Relaxed surfaces of GeFe3 (Pm-3m)

Miller indices refer to the conventional cell with roughly a = 3.7 Å. A slab's termination, or an adsorbate's site, needn't be the most stable one. Unless it was free, the lattice is the bulk crystal's, which may come from another functional.

A (221) slab (54 Fe and 18 Ge atoms, net moment 142.7 μB), relaxed in r2SCAN:
72
Lattice="5.1802 0 0 0 15.5407 0 0 0 25.1289" pbc="T T F"
Fe 1.275 1.141 7.252
Fe 3.906 1.141 7.252
Ge 2.59 14.498 7.46
Ge 0 6.819 7.646
Fe 2.59 6.97 7.788
Fe 0 14.611 7.765
Fe 1.252 4.754 8.387
Fe 3.928 4.754 8.387
Fe 1.324 12.497 8.406
Fe 3.856 12.497 8.406
Ge 2.59 2.654 8.747
Ge 0 10.356 8.685
Fe 0 2.604 8.893
Fe 2.59 10.343 8.901
Fe 1.267 8.235 9.439
Fe 3.913 8.235 9.439
Fe 1.317 0.413 9.543
Fe 3.863 0.413 9.543
Fe 2.59 13.824 10.148
Fe 0 6.09 10.165
Ge 2.59 6.084 10.151
Ge 0 13.808 10.165
Fe 1.3 3.886 10.725
Fe 3.88 3.886 10.725
Fe 1.292 11.624 10.733
Fe 3.888 11.624 10.733
Ge 0 1.723 11.338
Fe 2.59 1.747 11.326
Fe 0 9.47 11.297
Ge 2.59 9.462 11.315
Fe 1.295 7.344 11.969
Fe 3.886 7.344 11.969
Fe 1.297 15.121 11.991
Fe 3.884 15.121 11.991
Ge 0 5.18 12.564
Fe 2.59 5.18 12.564
Fe 0 12.951 12.564
Ge 2.59 12.951 12.564
Fe 1.297 10.781 13.138
Fe 3.884 10.781 13.138
Fe 1.295 3.016 13.16
Fe 3.886 3.016 13.16
Fe 0 0.89 13.832
Ge 2.59 0.899 13.814
Ge 0 8.638 13.791
Fe 2.59 8.614 13.803
Fe 1.3 6.475 14.404
Fe 3.88 6.475 14.404
Fe 1.292 14.277 14.396
Fe 3.888 14.277 14.396
Fe 0 4.27 14.964
Ge 2.59 4.276 14.978
Ge 0 12.093 14.964
Fe 2.59 12.078 14.981
Fe 1.317 9.947 15.586
Fe 3.863 9.947 15.586
Fe 1.267 2.125 15.69
Fe 3.913 2.125 15.69
Fe 2.59 0.018 16.228
Fe 0 7.756 16.236
Ge 0 0.004 16.444
Ge 2.59 7.707 16.382
Fe 1.252 5.606 16.742
Fe 3.928 5.606 16.742
Fe 1.324 13.404 16.723
Fe 3.856 13.404 16.723
Fe 2.59 3.39 17.341
Fe 0 11.29 17.363
Ge 0 3.541 17.483
Ge 2.59 11.403 17.669
Fe 1.275 9.219 17.877
Fe 3.906 9.219 17.877
